Relaxed structures: amorphous SiO2/HfO2 with an oxide layer of 50% Ac and 50% Pm

Each slab has the added oxide between SiO2 below and HfO2 above. Learned potentials melted, quenched and relaxed it. DFT then relaxed only its middle, for up to 12 steps.

A slab (Ac4Hf24O108Pm4Si24), relaxed in r2SCAN:
164
Lattice="10.5 0 0 0 10.5 0 0 0 29" pbc="T T F"
O 7.79 6.24 5.013
O 10.41 6.859 5.004
O 4.939 6.402 5.065
O 6.233 4.165 5.239
O 9.533 4.225 5.344
O 2.525 7.428 5.388
O 0.733 9.463 5.375
O 2.498 0.951 5.553
O 7.831 2.153 5.635
Si 6.339 5.727 5.569
Si 9.263 5.832 5.596
O 10.414 1.648 5.66
Si 0.988 7.881 5.724
O 5.089 1.95 5.797
Si 1.001 0.464 6.001
Si 6.422 2.822 6.106
Si 9.294 2.764 6.069
Si 3.802 6.824 6.18
Si 3.625 1.691 6.465
O 2.949 3.075 6.952
O 4.55 7.909 7.146
O 3.467 5.588 7.214
O 6.349 5.993 7.175
O 9.305 6.053 7.22
O 0.857 7.606 7.326
O 0.977 0.293 7.607
O 1.061 4.887 7.563
O 3.947 0.714 7.698
O 9.174 3.035 7.693
O 6.599 3.22 7.693
O 7.126 8.416 7.65
Si 2.572 4.368 7.826
Si 5.906 7.375 7.88
Si 0.24 6.236 7.956
O 9.079 9.995 8.339
O 6.504 0.295 8.443
Si 7.905 3.385 8.67
Si 7.565 9.588 8.669
Si 4.991 0.605 8.902
Si 0.081 10.372 8.905
O 7.846 4.962 9.226
O 3.032 3.946 9.358
O 10.415 6.252 9.492
O 5.525 7.42 9.529
O 4.896 2.024 9.596
O 0.631 9.09 9.741
O 4.693 9.877 9.932
O 0.066 1.084 9.988
O 7.449 2.877 10.161
Si 4.298 3.347 10.234
O 7.319 9.165 10.23
O 5.351 4.571 10.286
Si 5.768 8.78 10.467
Si 7.006 4.481 10.567
Si 0.242 5.963 11.032
O 1.818 5.681 11.115
Si 0.65 8.759 11.355
Pm 3.601 6.845 11.512
Si 10.42 1.102 11.631
O 10.289 7.405 11.713
O 4.072 2.845 11.788
O 8.999 1.805 11.915
O 10.089 4.816 11.912
O 7.217 5.231 11.926
O 2.139 8.596 11.926
O 5.395 8.479 12.008
O 10.374 9.989 12.115
O 1.156 1.682 12.481
O 4.832 0.401 12.883
O 6.552 2.282 12.918
Si 4.951 2.035 12.978
Ac 1.684 4.063 13.244
Si 8.15 2.072 13.278
O 3.619 5.743 13.301
Si 5.201 9.416 13.467
Ac 8.677 5.804 13.726
O 8.633 3.382 14.097
O 3.881 8.842 14.191
O 8.639 0.878 14.257
O 4.164 2.549 14.269
O 6.521 9.05 14.299
Ac 1.646 10.205 14.372
O 0.2 5.147 14.94
O 10.433 8.311 15.048
O 1.44 2.482 15.197
Ac 4.775 6.639 15.217
O 7.01 5.766 15.624
Pm 8.546 9.536 15.552
Pm 9.558 2.394 16.011
Hf 3.159 2.678 16.032
O 3.766 4.659 16.088
O 0.094 0.283 16.262
O 3.335 0.665 16.313
Pm 0.378 6.646 16.568
O 7.774 0.913 16.775
O 8.745 6.969 17.39
O 8.671 3.987 17.633
Hf 7.249 5.542 17.584
O 2.392 6.504 17.662
O 5.326 6.532 17.689
O 2.384 3.486 17.788
O 1.96 9.066 17.792
O 5.502 9.196 17.848
O 5.632 4.026 17.959
O 8.963 9.514 18.069
Hf 3.716 10.282 18.074
Hf 3.789 5.12 18.159
Hf 0.405 10.412 18.219
Hf 7.022 0.104 18.375
O 5.126 1.161 18.602
O 10.375 1.849 18.592
O 2.208 0.866 18.996
O 0.224 6.868 19.177
Hf 8.975 7.877 19.34
Hf 8.974 3.116 19.439
O 7.251 6.719 19.401
Hf 2.049 7.688 19.406
Hf 5.485 7.767 19.428
O 7.494 1.665 19.51
Hf 1.795 2.731 19.49
Hf 5.711 2.845 19.52
O 3.795 6.544 19.759
O 3.74 3.721 19.893
O 3.751 9.138 19.864
O 0.271 9.291 19.946
O 0.258 3.969 19.989
O 7.279 4.123 20
O 7.176 9.218 19.95
O 2.007 2.777 21.595
O 5.505 2.775 21.595
O 9.006 2.776 21.596
O 2.004 8.026 21.597
O 5.506 8.026 21.599
O 9.006 8.026 21.599
O 2.007 0.051 21.791
O 5.508 0.051 21.791
O 9.006 0.05 21.796
O 2.009 5.302 21.788
O 5.505 5.301 21.792
O 9.007 5.299 21.795
Hf 0.258 4.188 22.079
Hf 3.757 4.187 22.08
Hf 7.255 4.188 22.08
Hf 0.257 9.437 22.083
Hf 3.756 9.438 22.08
Hf 7.256 9.437 22.085
Hf 2.008 1.524 23.178
Hf 5.507 1.522 23.179
Hf 9.006 1.522 23.18
Hf 2.008 6.771 23.179
Hf 5.506 6.772 23.181
Hf 9.008 6.772 23.181
O 0.257 2.814 23.549
O 0.257 0.374 23.606
O 3.758 0.375 23.605
O 7.256 0.375 23.61
O 3.756 2.815 23.552
O 7.253 2.814 23.551
O 0.26 5.622 23.604
O 3.757 5.624 23.608
O 7.255 5.625 23.605
O 0.257 8.062 23.553
O 3.753 8.065 23.55
O 7.256 8.064 23.556

A slab (Ac4Hf24O108Pm4Si24), relaxed in r2SCAN:
164
Lattice="10.5 0 0 0 10.5 0 0 0 29" pbc="T T F"
O 7.074 5.351 5.002
O 8.519 3.264 5.073
O 4.987 6.878 5.162
O 9.658 9.838 5.193
O 0.181 1.954 5.341
O 5.812 2.971 5.44
O 0.359 4.674 5.354
O 2.232 6.563 5.432
O 10.15 7.222 5.365
O 7.643 7.976 5.442
O 3.707 4.437 5.477
Si 7.146 3.866 5.67
Si 6.57 6.749 5.652
Si 9.993 3.36 5.764
Si 3.713 6.039 5.825
Si 0.732 6.16 5.933
Si 9.18 8.419 5.869
Si 0.029 0.477 5.993
O 3.584 1.677 6.085
Si 4.358 3.107 6.174
O 1.559 10.446 6.201
Si 2.772 0.63 7.043
O 6.54 6.491 7.241
O 7.267 3.893 7.295
O 9.779 0.637 7.437
O 9.819 3.483 7.376
O 3.912 6.239 7.429
O 9.44 8.628 7.488
O 0.684 6.24 7.563
O 3.672 9.899 7.645
O 4.418 3.445 7.744
Si 8.556 4.02 8.25
O 2.139 1.494 8.272
Si 5.299 6.483 8.252
Si 9.726 9.904 8.514
O 8.817 5.601 8.573
O 5.223 8.014 8.821
Si 10.281 6.245 8.947
Si 4.178 9.233 9.07
Si 4.391 3.96 9.242
O 5.385 5.292 9.396
O 0.567 10.213 9.414
O 8.371 3.062 9.534
O 8.493 9.69 9.543
Si 1.338 1.139 9.628
O 2.927 4.476 9.611
O 9.985 7.602 9.811
O 4.828 0.01 9.874
O 0.588 5.343 10.024
O 3.02 8.576 10.007
O 0.323 2.287 10.119
O 4.771 2.695 10.162
Si 8.702 8.372 10.526
O 2.548 1.113 10.725
Si 4.211 1.267 10.716
Si 9.359 2.642 10.758
Si 1.967 5.021 10.778
O 7.493 7.413 10.836
O 8.875 1.277 11.495
O 2.632 6.356 11.53
Si 3.099 7.995 11.556
O 9.378 3.921 11.715
O 9.177 9.086 11.939
O 1.958 4.002 12.024
O 4.623 8.031 12.097
O 4.535 1.201 12.262
Pm 6.224 6.337 12.347
O 2.089 8.741 12.524
Si 9.293 0.11 12.564
O 0.247 0.176 13.189
Si 9.199 4.475 13.258
Ac 2.201 1.467 13.503
O 4.691 4.83 13.534
O 7.63 4.868 13.506
Ac 5.728 10.046 13.541
O 10.245 5.658 13.576
Hf 2.749 5.008 13.668
O 8.266 0.212 13.815
Ac 0.448 7.996 14.037
O 9.436 3.102 14.112
O 6.787 7.725 14.059
O 3.773 0.334 14.765
O 2.176 3.571 14.814
O 2.43 6.6 14.772
O 6.539 1.53 15.269
Hf 8.738 1.715 15.273
Pm 6.125 4.017 15.265
Si 6.417 7.636 15.647
O 5.25 8.795 15.875
O 5.676 6.245 16.036
O 0.012 1.53 16.051
O 1.301 8.644 16.236
O 4.445 3.097 16.539
O 7.74 8.009 16.538
Pm 4.847 0.728 16.634
O 8.104 3.213 16.559
Pm 3.455 7.414 16.647
Ac 0.911 3.569 16.988
O 2.704 0.032 17.929
O 2.94 5.306 17.894
O 9.561 5.166 18.038
Hf 0.987 9.336 18.001
O 9.573 10.367 18.044
O 6.521 10.156 18.061
O 6.231 4.533 18.345
Hf 8.128 8.889 18.275
Hf 4.245 3.73 18.36
Hf 8.198 3.689 18.482
O 2.177 7.886 18.736
O 10.024 7.993 18.739
O 10.008 2.675 18.852
O 2.48 2.767 18.884
O 4.844 1.853 18.959
O 4.686 7.144 19.019
O 7.674 7.339 19.463
Hf 2.885 0.966 19.646
O 7.681 2.047 19.582
Hf 9.566 1.002 19.715
Hf 6.145 6.07 19.705
Hf 2.814 6.303 19.683
Hf 9.658 6.266 19.659
Hf 6.229 0.625 19.761
O 0.977 0.075 20.052
O 4.387 4.877 20.247
O 8.061 4.928 20.234
O 0.98 5.452 20.162
O 8.028 10.067 20.233
O 4.442 10.242 20.3
O 2.718 0.955 21.868
O 6.223 0.952 21.867
O 9.72 0.955 21.871
O 2.717 6.206 21.869
O 6.222 6.202 21.865
O 9.723 6.203 21.865
O 2.721 3.676 22.064
O 6.221 3.675 22.058
O 9.722 3.675 22.066
O 2.72 8.927 22.066
O 6.222 8.924 22.061
O 9.72 8.926 22.061
Hf 4.471 4.79 22.349
Hf 7.971 4.789 22.347
Hf 4.471 10.039 22.35
Hf 0.971 4.791 22.353
Hf 0.969 10.041 22.353
Hf 7.971 10.041 22.352
Hf 2.721 2.203 23.453
Hf 6.221 2.204 23.45
Hf 9.72 2.204 23.457
Hf 2.72 7.454 23.454
Hf 6.221 7.452 23.45
Hf 9.72 7.453 23.451
O 0.97 0.909 23.828
O 4.47 0.907 23.822
O 7.971 0.909 23.827
O 0.968 6.158 23.828
O 4.473 6.156 23.823
O 7.972 6.158 23.82
O 4.472 3.349 23.876
O 0.971 3.352 23.88
O 7.967 3.352 23.878
O 0.968 8.601 23.878
O 4.471 8.598 23.877
O 7.969 8.6 23.878

A slab (Ac4Hf24O108Pm4Si24), relaxed in r2SCAN:
164
Lattice="10.5 0 0 0 10.5 0 0 0 29" pbc="T T F"
O 1.726 0.815 5.309
O 8.563 4.352 5.362
O 8.873 7.211 5.442
O 9.904 9.843 5.43
O 4.494 1.259 5.508
O 7.326 1.817 5.633
O 9.898 2.016 5.667
O 2.766 3.223 5.69
O 5.592 3.574 5.914
Si 0.227 0.651 5.971
Si 2.967 1.622 6.001
Si 8.563 2.838 6.048
Si 8.208 5.837 6.018
O 6.58 5.995 5.971
Si 5.797 2.002 6.175
O 1.761 5.754 6.195
Si 9.53 8.482 6.258
Si 2.728 4.519 6.644
Si 5.654 4.928 6.779
O 0.451 7.987 6.811
O 4.114 5.325 6.905
Si 1.43 6.865 7.346
O 8.553 8.902 7.471
O 0.432 0.506 7.587
O 2.876 1.287 7.595
O 8.64 5.703 7.589
O 5.712 1.647 7.746
O 8.455 3.114 7.662
O 2.737 7.598 7.976
O 2.188 3.916 8.059
O 6.353 4.644 8.226
Si 7.969 4.474 8.436
Si 1.719 0.686 8.57
O 0.811 6.047 8.598
O 6.681 10.021 8.889
Si 8.082 9.222 8.968
Si 6.067 0.998 9.139
O 2.104 9.725 9.19
Si 1.603 4.8 9.283
Si 2.893 8.362 9.418
O 9.091 10.323 9.64
O 1.676 1.539 9.93
O 7.248 1.768 9.947
O 8.047 7.939 9.917
O 4.711 1.199 9.99
O 8.152 4.455 10.007
O 2.985 5.064 10.083
O 4.386 8.605 10.063
O 9.777 2.231 10.439
O 0.511 4.485 10.445
Si 8.64 1.12 10.484
O 2.244 7.444 10.667
Si 3.075 6.093 11.31
Si 10.45 3.311 11.396
Si 1.687 1.193 11.539
O 4.66 6.454 11.499
Si 4.641 1.613 11.562
Si 7.964 7.865 11.553
Si 4.882 8.108 11.558
O 6.443 8.28 11.928
O 8.387 0.772 12.026
O 4.746 3.151 11.971
O 8.407 6.391 11.967
O 3.219 1.036 12.12
O 1.251 2.664 12.136
O 5.722 0.59 12.213
Ac 6.895 4.507 12.162
Pm 0.192 6.979 12.194
O 0.951 10.478 12.204
O 9.055 8.758 12.309
O 9.513 3.774 12.635
O 2.286 5.73 12.626
O 4.102 8.62 12.845
Si 7.095 0.933 12.986
O 7.021 2.429 13.541
O 0.655 8.412 13.836
O 10.37 5.694 14.049
Pm 2.531 9.842 13.952
Si 9.934 4.155 14.224
O 7.338 10.382 14.175
Ac 3.108 3.656 14.253
Hf 9.375 9.539 14.308
O 6.47 5.826 14.637
O 0.621 3.319 14.899
Ac 5.684 8.274 15.029
O 9.723 0.928 15.058
O 8.624 4.01 15.131
O 8.11 8.202 15.129
O 2.335 1.31 15.169
O 4.682 10.446 15.38
Pm 0.94 6.97 15.649
O 4.643 2.646 15.723
O 2.846 8.391 15.789
O 2.793 5.395 15.866
Ac 7.14 1.873 15.952
Hf 0.656 1.662 16.226
Hf 7.656 5.507 16.18
O 10.193 9.114 16.17
Hf 3.847 1.08 16.695
O 9.329 6.551 16.925
Hf 8.576 8.523 17.198
O 6.979 3.968 17.258
O 6.776 7.083 17.285
O 7.278 10.134 17.332
O 1.871 0.07 17.403
O 1.885 3.237 17.425
Hf 2.929 5.192 17.842
O 1.598 6.85 17.802
Hf 2.885 8.592 17.806
O 10.213 1.527 18.037
O 5.304 1.73 18.07
O 4.44 9.848 18.098
O 4.109 7.036 18.233
O 9.686 4.356 18.757
O 4.651 4.647 18.764
O 9.685 8.852 18.843
Hf 6.181 3.399 19.041
Hf 6.16 10.448 18.994
Hf 0.669 3.194 19.096
Pm 10.296 6.434 19.149
Hf 5.883 6.723 19.105
Hf 0.606 10.381 19.102
O 1.776 4.933 19.564
O 7.091 5.196 19.649
O 6.785 8.522 19.573
O 1.895 8.857 19.565
O 1.709 1.494 19.73
O 7.178 1.618 19.653
O 0.606 3.333 21.257
O 5.856 3.333 21.263
O 0.604 6.834 21.259
O 5.854 6.835 21.264
O 0.604 10.332 21.258
O 5.852 10.334 21.264
O 3.135 3.334 21.457
O 8.383 3.334 21.461
O 3.133 6.833 21.458
O 8.381 6.837 21.462
O 3.131 10.334 21.458
O 8.381 10.335 21.461
Hf 2.021 1.584 21.741
Hf 7.27 1.585 21.749
Hf 2.022 5.082 21.742
Hf 7.271 5.085 21.747
Hf 2.019 8.583 21.742
Hf 7.268 8.585 21.751
Hf 4.606 3.333 22.848
Hf 9.859 3.334 22.845
Hf 4.604 6.832 22.848
Hf 9.857 6.834 22.845
Hf 4.604 10.333 22.848
Hf 9.857 10.334 22.845
O 0.652 1.585 23.213
O 5.901 1.583 23.221
O 0.653 5.082 23.213
O 5.901 5.083 23.218
O 0.652 8.584 23.216
O 5.9 8.584 23.223
O 3.459 1.585 23.271
O 8.712 1.585 23.274
O 3.46 5.084 23.272
O 8.713 5.086 23.273
O 3.459 8.584 23.27
O 8.712 8.586 23.274

A slab (Ac4Hf24O108Pm4Si24), relaxed in r2SCAN:
164
Lattice="10.5 0 0 0 10.5 0 0 0 30" pbc="T T F"
O 9.453 1.031 5.493
O 2.692 1.472 5.506
O 0.976 9.902 5.485
O 3.265 4.152 5.728
O 9.105 8.671 5.692
O 3.424 9.337 5.678
O 4.354 6.725 5.751
O 8.498 3.562 5.875
Si 9.963 10.041 6.005
O 0.69 3.065 6.123
Si 2.359 10.477 6.1
O 5.934 4.643 6.163
O 8.193 6.123 6.219
Si 9.647 2.476 6.288
Si 2.338 2.895 6.256
Si 4.397 5.188 6.366
Si 4.208 8.184 6.498
Si 7.524 4.675 6.603
Si 8.807 7.499 6.825
O 5.645 8.907 6.777
O 9.979 10.101 7.627
O 2.252 0.192 7.732
O 10.143 7.243 7.688
O 2.799 2.696 7.812
O 9.347 2.107 7.851
O 3.961 5.355 7.935
O 3.351 7.867 7.851
O 7.769 8.031 7.932
O 7.481 0.161 7.979
Si 6.704 9.219 7.962
O 7.533 4.379 8.19
Si 9.003 0.622 8.408
Si 2.952 1.328 8.677
Si 3.072 6.487 8.687
O 1.5 6.109 8.82
O 4.458 0.77 8.941
Si 10.425 6.476 9.072
O 9.661 5.088 9.32
O 5.952 9.171 9.399
Si 7.997 4.903 9.664
O 9.606 0.693 9.95
O 1.839 1.285 9.853
O 7.553 6.387 10.089
Si 4.906 10.178 10.078
O 3.648 6.571 10.187
O 10.371 7.402 10.417
O 3.684 9.255 10.622
Si 0.591 0.718 10.715
O 3.322 3.28 10.735
O 7.404 3.909 10.777
O 0.905 9.669 11.065
Si 3.617 7.785 11.292
O 5.537 0.482 11.359
Pm 1.905 4.751 11.358
Si 0.622 8.216 11.629
Ac 5.291 3.267 11.843
O 2.099 7.512 11.894
O 9.95 5.176 11.999
O 0.73 1.523 12.111
Ac 7.912 6.93 12.276
O 4.813 7.531 12.305
O 7.242 9.188 12.483
O 3.619 5.091 12.759
Si 6.219 10.338 12.761
O 10.246 8.122 12.973
O 8.929 2.946 13.205
O 6.975 1.193 13.35
Si 9.922 4.237 13.265
O 1.022 3.829 13.5
Hf 2.032 1.771 13.688
O 3.893 2.273 13.829
O 4.999 10.078 13.786
Hf 4.451 6.347 13.941
O 6.322 5.653 14.065
O 2.3 10.294 14.12
Si 8.174 1.912 14.177
O 9.483 5.061 14.619
O 3.592 8.023 14.747
Si 3.699 9.627 14.728
O 9.298 0.951 14.879
Pm 10.306 8.731 15.205
O 7.376 2.711 15.341
O 1.52 2.275 15.562
O 3.371 5.535 15.573
O 8.09 8.501 15.63
Pm 1.175 4.788 15.713
Pm 7.504 4.914 15.915
Ac 5.087 1.79 16.147
O 4.04 10.252 16.167
O 0.627 6.974 16.446
Hf 10.367 1.582 16.469
O 5.941 7.134 16.666
Si 7.348 7.979 16.943
O 0.471 10.187 16.899
O 10.145 3.578 17.009
O 5.3 4.32 16.995
Hf 4.248 6.198 17.212
O 8.369 6.763 17.451
O 2.997 7.652 18.024
O 9.251 1.244 18.162
O 1.991 5.077 18.188
O 7.173 8.952 18.218
O 6.517 2.048 18.274
O 7.637 4.653 18.437
Hf 1.05 7.035 18.402
O 1.28 1.809 18.53
Si 8.426 5.959 18.899
Hf 0.127 3.589 18.994
Hf 5.848 3.786 18.953
O 10.168 8.451 19.009
Hf 0.241 10.444 18.951
O 4.07 0.56 19.063
O 10.018 5.636 19.096
O 4.689 5.791 19.232
O 4.01 3.283 19.678
Hf 7.916 1.592 19.834
Ac 4.169 8.919 19.798
Hf 2.789 1.665 19.938
Hf 2.966 5.059 20.037
Hf 8.221 8.858 19.996
O 7.739 6.851 20.064
O 9.332 2.958 20.169
O 9.32 0.002 20.331
O 1.879 6.757 20.374
O 1.759 10.35 20.356
O 1.608 3.502 20.471
O 6.776 10.23 20.474
O 6.756 3.139 20.571
O 2.902 1.565 22.117
O 8.153 1.565 22.119
O 2.902 5.059 22.115
O 8.152 5.061 22.12
O 2.901 8.564 22.113
O 8.15 8.562 22.118
O 0.374 1.568 22.314
O 5.624 1.56 22.307
O 0.372 5.063 22.311
O 5.624 5.057 22.312
O 0.373 8.564 22.313
O 5.623 8.559 22.31
Hf 1.492 3.315 22.602
Hf 6.742 3.309 22.6
Hf 1.487 6.813 22.597
Hf 6.738 6.809 22.601
Hf 1.489 10.315 22.599
Hf 6.739 10.31 22.6
Hf 4.156 1.559 23.701
Hf 9.405 1.564 23.704
Hf 4.153 5.057 23.701
Hf 9.404 5.061 23.704
Hf 4.151 8.558 23.698
Hf 9.401 8.562 23.703
O 0.053 3.315 24.13
O 2.861 3.313 24.077
O 5.303 3.306 24.126
O 8.11 3.313 24.077
O 0.049 6.811 24.126
O 2.857 6.814 24.069
O 5.298 6.807 24.125
O 8.107 6.815 24.076
O 0.05 10.314 24.125
O 2.858 10.31 24.073
O 5.3 10.309 24.122
O 8.108 10.313 24.075

A slab (Ac4Hf24O108Pm4Si24), relaxed in r2SCAN:
164
Lattice="10.5 0 0 0 10.5 0 0 0 30" pbc="T T F"
O 9.097 1.572 5.417
O 8.231 4.339 5.506
O 7.171 6.848 5.507
O 8.261 9.441 5.563
O 0.413 10.182 5.806
Si 9.341 0.075 6.068
Si 8.939 3.014 6.209
O 5.529 4.785 6.178
Si 7.1 5.345 6.188
Si 7.196 8.347 6.195
O 5.653 8.899 6.213
O 3.192 10.084 6.158
O 5.599 0.946 6.391
O 2.897 3.779 6.63
O 10.487 3.394 6.72
Si 4.717 10.113 6.778
Si 1.708 10.411 6.79
O 1.726 1.472 7.229
O 7.702 2.66 7.233
Si 4.393 4.19 7.236
Si 1.526 3.075 7.294
Si 6.295 1.896 7.53
O 9.164 0.213 7.686
O 7.541 5.536 7.747
O 7.702 8.119 7.724
O 5.116 2.912 7.932
O 1.435 9.415 8.046
O 4.487 10.1 8.387
O 4.138 5.215 8.469
O 6.744 0.899 8.721
Si 7.386 6.855 8.691
O 1.603 3.578 8.827
Si 8.28 0.438 9.006
O 5.848 6.997 9.19
O 1.809 7.659 9.697
Si 1.63 9.273 9.653
O 9.68 4.398 9.75
Si 4.811 5.833 9.777
Si 4.307 0.217 9.876
O 8.996 1.568 9.898
O 4.111 1.845 9.947
O 8.192 9.573 9.948
O 8.28 6.909 10.018
Si 0.672 4.041 10.086
O 2.985 9.938 10.361
O 5.384 4.387 10.499
O 0.455 9.862 10.508
O 1.463 5.278 10.737
O 3.796 6.463 10.85
Si 2.168 6.681 10.906
Si 8.194 8.287 10.908
O 5.508 10.493 10.947
Si 4.522 3.011 11.001
Ac 8.047 3.612 11.16
O 0.649 2.953 11.389
O 6.8 8.28 11.725
O 3.215 3.442 11.765
O 9.406 8.187 11.947
Pm 10.109 0.603 12.105
Si 6.285 0.859 12.103
O 7.815 1.225 12.098
O 5.576 2.349 12.062
O 1.582 7.362 12.26
Si 1.89 2.871 12.548
O 1.862 1.28 12.867
Si 0.14 7.779 12.947
Si 6.011 8.713 13.065
O 4.466 8.333 13.166
O 8.272 4.78 13.278
O 6.052 10.373 13.388
O 0.473 9.22 13.587
O 1.725 3.859 13.765
Pm 2.668 9.73 13.824
O 10.143 6.577 13.901
O 6.804 8.097 14.324
O 9.334 1.005 14.43
Si 9.119 5.41 14.485
O 2.518 7.748 15.016
O 9.906 4.143 15.259
Ac 4.77 7.112 15.44
O 7.081 1.987 15.736
Ac 7.581 9.966 15.713
Hf 9.005 2.316 15.782
O 8.399 6.023 15.844
O 3.171 2.044 15.858
Pm 1.828 4.184 15.917
O 1.846 10.176 16.019
O 4.948 9.328 16.345
O 0.712 6.153 16.517
Hf 1.284 8.072 16.513
O 9.765 8.866 16.57
Si 2.16 1.095 16.718
O 3.877 5.23 16.713
O 0.853 2.16 16.755
Ac 5.16 2.379 17.213
O 9.034 0.907 17.397
Hf 9.515 5.578 17.471
O 8.821 3.652 17.725
O 2.853 8.032 17.87
O 3.115 0.766 18.112
O 6.044 0.313 18.249
O 6.103 4.346 18.154
Hf 4.554 9.313 18.31
O 0.609 4.247 18.419
O 5.582 7.5 18.363
Hf 9.85 9.538 18.433
O 0.382 7.795 18.518
O 0.706 0.493 18.57
Hf 10.191 2.323 18.606
Hf 4.563 5.479 18.604
O 3.505 3.738 18.971
O 8.347 6.296 18.996
O 8.206 9.267 19.452
Pm 7.503 4.055 19.817
O 8.672 1.909 19.88
O 3.129 6.087 19.911
Hf 6.987 7.559 19.889
Hf 1.866 7.662 19.885
Hf 2.055 0.427 20.013
Hf 7.071 0.604 19.969
Hf 1.897 4.364 19.972
O 3.237 9.34 20.014
O 1.034 2.388 20.316
O 5.996 2.249 20.377
O 5.956 5.868 20.427
O 5.888 9.33 20.412
O 0.694 5.961 20.506
O 0.67 9.44 20.456
O 1.882 0.615 22.078
O 7.134 0.623 22.085
O 1.884 4.119 22.079
O 7.135 4.113 22.085
O 1.884 7.617 22.083
O 7.133 7.617 22.084
O 4.606 0.619 22.274
O 9.855 0.617 22.274
O 4.606 4.116 22.277
O 9.857 4.119 22.276
O 4.607 7.617 22.278
O 9.855 7.618 22.277
Hf 0.471 2.368 22.56
Hf 5.724 2.367 22.57
Hf 0.472 5.869 22.566
Hf 5.721 5.866 22.567
Hf 0.471 9.368 22.564
Hf 5.721 9.369 22.565
Hf 3.135 0.616 23.663
Hf 8.387 0.617 23.668
Hf 3.134 4.115 23.666
Hf 8.387 4.116 23.669
Hf 3.136 7.616 23.667
Hf 8.386 7.617 23.668
O 1.841 2.368 24.033
O 7.092 2.37 24.048
O 1.841 5.868 24.041
O 7.092 5.869 24.04
O 1.841 9.371 24.038
O 7.091 9.371 24.038
O 4.282 2.365 24.092
O 9.535 2.366 24.089
O 4.282 5.866 24.092
O 9.533 5.867 24.091
O 4.282 9.367 24.089
O 9.533 9.367 24.092

A slab (Ac4Hf24O108Pm4Si24), relaxed in r2SCAN:
164
Lattice="10.5 0 0 0 10.5 0 0 0 30" pbc="T T F"
O 8.393 4.509 5.276
O 8.244 7.063 5.266
O 7.973 9.884 5.35
O 0.347 5.81 5.487
O 7.394 2.097 5.618
O 5.726 4.216 5.751
O 3.001 4.612 5.78
Si 9.213 5.822 5.802
O 9.852 1.128 5.954
Si 8.248 0.815 6.126
Si 7.237 3.66 6.054
Si 8.273 8.459 6.107
O 0.649 3.451 6.197
Si 1.443 4.853 6.29
O 4.195 2.248 6.387
Si 4.308 3.884 6.474
O 9.821 8.393 6.544
Si 0.405 1.994 6.834
O 1.873 1.411 7.085
O 9.158 5.789 7.429
O 1.326 9.439 7.354
Si 3.43 1.327 7.474
O 7.431 8.527 7.522
O 3.8 10.243 7.579
O 7.784 0.582 7.68
O 7.485 3.846 7.667
O 1.698 5.361 7.821
Si 0.031 8.687 7.947
O 4.382 4.26 8.078
O 3.086 7.684 8.141
O 10.147 2.132 8.23
Si 2.68 9.255 8.202
Si 8.338 4.94 8.525
Si 7.905 9.722 8.561
Si 1.965 6.646 8.76
O 0.535 7.417 8.817
O 3.798 1.893 8.947
O 9.495 9.501 8.891
O 7.45 6.055 9.336
Si 4.598 3.233 9.399
O 9.178 4.113 9.627
Si 10.252 2.874 9.677
O 2.245 9.724 9.67
O 6.959 9.942 9.828
O 5.989 2.819 10.049
O 1.16 3.568 10.078
O 2.295 6.019 10.211
O 9.781 1.769 10.734
O 3.695 3.821 10.663
O 4.385 9.246 10.677
Si 2.239 4.526 10.81
Si 7.3 6.422 10.897
Si 5.928 9.338 10.994
Pm 7.567 1.675 11.297
O 6.607 7.867 11.264
Si 2.878 9.727 11.296
O 2.246 0.821 11.509
O 6.416 5.275 11.602
O 8.768 6.41 11.586
Pm 0.142 10.185 11.814
O 1.801 8.669 11.865
O 6.162 10.421 12.151
O 2.043 4.498 12.43
O 8.718 0.287 12.79
Ac 3.466 2.135 13.043
O 7.604 3.213 12.963
Si 6.753 4.577 13.018
O 3.598 10.025 13.032
Si 9.081 6.332 13.193
O 10.257 5.258 13.503
O 5.288 4.224 13.643
O 9.295 7.829 13.699
Si 1.271 4.739 13.892
O 7.66 5.702 13.851
Pm 7.401 9.388 13.888
O 0.967 10.081 14.016
Si 2.56 9.818 14.266
O 1.242 3.186 14.45
O 2.019 5.778 14.846
O 2.922 0.687 15.242
Ac 8.803 2.556 15.271
Si 5.121 4.141 15.31
O 2.802 8.612 15.32
O 7.966 0.331 15.466
O 3.873 3.149 15.464
O 6.584 3.723 15.845
O 4.818 5.667 15.817
O 5.398 9.703 15.759
Ac 0.02 8.652 15.882
O 7.925 8.266 16.069
Hf 2.031 2.433 16.401
O 9.31 4.94 16.383
Hf 2.963 6.166 16.686
O 0.174 1.849 16.822
Ac 7.145 6.082 16.903
Hf 3.673 9.95 16.937
Hf 6.946 9.823 16.97
O 1.729 4.312 17.059
O 1.177 6.926 17.43
O 1.673 9.72 17.371
Hf 0.044 5.188 17.828
O 3.752 7.965 17.847
O 3.062 1.443 17.902
O 7.8 0.897 17.987
O 3.735 5.181 18.259
O 5.313 10.368 18.307
O 9.934 8.674 18.406
O 6.802 8.218 18.578
O 6.596 4.676 18.94
O 8.958 6.157 18.92
Pm 9.911 1.38 19.016
O 9.946 3.736 19.03
Hf 1.442 8.579 19.016
Hf 4.858 8.429 19.641
Hf 6.756 0.891 19.716
Hf 4.785 4.65 19.727
Hf 8.527 8.181 19.728
O 3.178 9.676 19.779
Hf 3.174 1.279 19.932
O 7.906 2.512 20.027
Hf 8.319 4.432 20
O 5.009 2.497 20.052
O 0.725 10.233 20.077
O 8.374 10.153 20.176
O 5.191 6.53 20.286
O 1.395 6.976 20.285
O 1.645 2.337 20.373
O 5.856 9.782 20.71
O 7.612 7.094 21.317
O 9.824 8.175 21.5
O 9.401 4.235 21.732
O 4.216 4.575 21.861
Hf 0.141 10.105 21.935
O 4.234 1.195 22.021
O 6.847 1.193 21.97
O 9.554 1.298 21.998
O 6.744 4.64 21.979
O 4.284 8.045 21.985
O 1.462 4.668 22.204
Hf 0.792 6.664 22.186
Hf 5.724 2.922 22.356
Hf 5.83 6.455 22.386
O 1.534 1.009 22.528
Hf 0.392 2.866 22.463
O 1.556 8.612 22.734
Hf 5.631 10.134 22.699
Hf 8.405 7.876 23.058
O 6.429 8.403 23.188
Hf 8.316 4.568 23.382
O 9.709 6.301 23.394
Hf 8.184 1.255 23.535
Hf 3.01 4.671 23.506
O 9.144 9.776 23.497
Hf 3.25 8.017 23.643
Hf 3.109 1.391 23.667
O 4.357 2.992 23.897
O 7.078 3.007 23.865
O 7.279 6.242 23.884
O 4.435 6.283 23.905
O 1.98 6.426 23.947
O 9.553 2.925 24.016
O 1.879 3.001 24.069
O 3.811 9.972 24.092
O 6.568 0.312 24.274
